Relaxed structures from a DFT study of the reaction Ru(CO)5* → Ru(CO)4* + CO* on Ru(0001) precovered with 10.1 H per nm²

They can include metastable forms and reference structures, such as a clean host or a free molecule. Learned potentials proposed many of the starting structures, and made any amorphous part.

A slab (H16Ru100), relaxed in rev-vdW-DF2 with the first 50 atoms held:
116
Lattice="13.5531 0 0 -6.7765 11.7373 0 0 0 25" pbc="T T F"
Ru 0 1.565 6
Ru 2.711 1.565 6
Ru 5.421 1.565 6
Ru 8.132 1.565 6
Ru 10.842 1.565 6
Ru -1.355 3.912 6
Ru 1.355 3.912 6
Ru 4.066 3.912 6
Ru 6.777 3.912 6
Ru 9.487 3.912 6
Ru -2.711 6.26 6
Ru 0 6.26 6
Ru 2.711 6.26 6
Ru 5.421 6.26 6
Ru 8.132 6.26 6
Ru -4.066 8.607 6
Ru -1.355 8.607 6
Ru 1.355 8.607 6
Ru 4.066 8.607 6
Ru 6.776 8.607 6
Ru -5.421 10.955 6
Ru -2.711 10.955 6
Ru 0 10.955 6
Ru 2.711 10.955 6
Ru 5.421 10.955 6
Ru 1.355 0.782 8.138
Ru 4.066 0.782 8.138
Ru 6.777 0.782 8.138
Ru 9.487 0.782 8.138
Ru 12.198 0.782 8.138
Ru 0 3.13 8.138
Ru 2.711 3.13 8.138
Ru 5.421 3.13 8.138
Ru 8.132 3.13 8.138
Ru 10.843 3.13 8.138
Ru -1.355 5.477 8.138
Ru 1.355 5.477 8.138
Ru 4.066 5.477 8.138
Ru 6.777 5.477 8.138
Ru 9.487 5.477 8.138
Ru -2.711 7.825 8.138
Ru 0 7.825 8.138
Ru 2.711 7.825 8.138
Ru 5.421 7.825 8.138
Ru 8.132 7.825 8.138
Ru -4.066 10.172 8.138
Ru -1.355 10.172 8.138
Ru 1.355 10.172 8.138
Ru 4.066 10.172 8.138
Ru 6.777 10.172 8.138
Ru -0.002 1.565 10.258
Ru 2.711 1.565 10.27
Ru 5.424 1.563 10.27
Ru 8.137 1.563 10.257
Ru 10.844 1.558 10.261
Ru -1.356 3.912 10.263
Ru 1.355 3.912 10.267
Ru 4.067 3.91 10.271
Ru 6.78 3.911 10.269
Ru 9.492 3.912 10.263
Ru -2.711 6.258 10.259
Ru 0.001 6.261 10.264
Ru 2.71 6.26 10.263
Ru 5.423 6.261 10.264
Ru 8.133 6.261 10.269
Ru -4.064 8.605 10.256
Ru -1.352 8.607 10.262
Ru 1.36 8.607 10.271
Ru 4.066 8.614 10.251
Ru 6.772 8.607 10.267
Ru 0.005 10.95 10.262
Ru -5.423 10.954 10.257
Ru -2.71 10.955 10.269
Ru 2.718 10.957 10.262
Ru 5.42 10.955 10.27
Ru 9.493 0.779 12.323
Ru 12.19 0.779 12.326
Ru 10.847 3.089 12.345
Ru 2.748 7.839 12.342
Ru 5.4 7.848 12.341
Ru 1.393 10.188 12.346
Ru 4.067 10.172 12.324
Ru 6.772 10.175 12.326
Ru 1.32 0.762 12.362
Ru 4.068 0.784 12.392
Ru 6.815 0.777 12.363
Ru -0.019 3.103 12.362
Ru 2.713 3.125 12.391
Ru 5.421 3.127 12.394
Ru 8.153 3.102 12.363
Ru -1.354 5.455 12.389
Ru 1.38 5.487 12.391
Ru 4.068 5.498 12.362
Ru 6.76 5.487 12.392
Ru 9.485 5.454 12.393
Ru -2.729 7.834 12.386
Ru 0.02 7.838 12.394
Ru 8.115 7.862 12.368
Ru -4.102 10.17 12.364
Ru -1.336 10.186 12.392
H 1.307 2.314 13.42
H 4.063 2.344 13.442
H 6.826 2.322 13.429
H -0.015 4.686 13.413
H 2.706 4.717 13.434
H 5.423 4.72 13.434
H 8.146 4.687 13.418
H 10.841 4.669 13.422
H -1.359 7.043 13.403
H -4.073 7.058 13.411
H 1.375 7.062 13.422
H 6.757 7.091 13.417
H -2.728 9.384 13.41
H 0.022 9.404 13.424
H -4.116 11.71 13.42
H -1.334 11.726 13.426
